Crystal record: Sc2Sb4O8BrCl (I4/mmm)

Sc2Sb4O8BrCl was derived from InSb2O4Br (P4/mmm; itself a constructed crystal) by replacing 50% of the Br by Cl in an ordered pattern, then replacing In by Sc.

How was it computed?
Structure relaxed by r2SCAN in the program VASP. Also run on that structure: G0W0@HSE06 (VASP).

Computing times, on virtual CPUs of a shared Intel Xeon server
Method | k-points | One run
r2SCAN (VASP) | 5×5×5 | 7.1 min on 1 CPU
rSCAN (VASP) | 5×5×5 | 5.1 min on 2 CPUs
TASK (VASP) | 5×5×5 | 6 min on 1 CPU
HSE06 (VASP) | 3×3×3 | 11 min on 16 CPUs
G0W0@HSE06 (VASP) | 2×2×2 | 27 min on 16 CPUs
evGW@r2SCAN (VASP) | 2×2×2 | 15 min on 16 CPUs
One run is the wall time to compute the 16-atom cell from scratch, at fixed geometry with those k-points, plus any analysis of its bands, orbitals and charges, which differs between methods. Semilocal runs correct the energies, forces and stresses of HSE06 (VASP) for a coarse k-mesh, and a single run's time leaves them out.

The G0W0@HSE06 gap is rough, as its basis and k-mesh aren't fully converged. Spin-orbit coupling is left out of the properties listed below, though the crystal holds Sb. The formation energy's elemental references include the Br2 molecule.

What does the calculation predict?
Property | Method and value
Band gap (eV) | r2SCAN gives 1.29, G0W0@HSE06 gives 2.29
Formation energy (eV/atom) | r2SCAN gives −2.163
Volume per atom (Å³) | r2SCAN gives 15.03

In r2SCAN the gap is indirect; the valence edge is mainly O p, Br p and Sb s; the conduction edge is mainly Sb p. evGW@r2SCAN tends to overestimate gaps. The self-consistent evGW@r2SCAN in the program VASP gives a band gap of 2.25 eV.

What is known of its stability?
At 0 K, PBEsol in the program VASP finds no imaginary vibration at the zone centre, though the machine-learned potential SevenNet-l3i5 finds it unstable, with imaginary vibration at the zone centre (down to 83i cm⁻¹).

Where are the atoms?
The crystal is tetragonal (I4/mmm). Its primitive cell in fractional coordinates:
a, b, c = 5.217, 5.217, 9.577 Å; α, β, γ = 105.81°, 105.81°, 90°
O 0.323 0.8234 0.1463
O 0.8234 0.323 0.1463
O 0.6766 0.177 0.8537
O 0.177 0.6766 0.8537
O 0.8234 0.8234 0.1463
O 0.323 0.323 0.1463
O 0.177 0.177 0.8537
O 0.6766 0.6766 0.8537
Cl 0.25 0.25 0.5
Br 0.75 0.75 0.5
Sc 0.0001 0.0001 0.0003
Sc 0.4999 0.4999 0.9997
Sb 0.1339 0.6339 0.2678
Sb 0.6339 0.1339 0.2678
Sb 0.3661 0.8661 0.7322
Sb 0.8661 0.3661 0.7322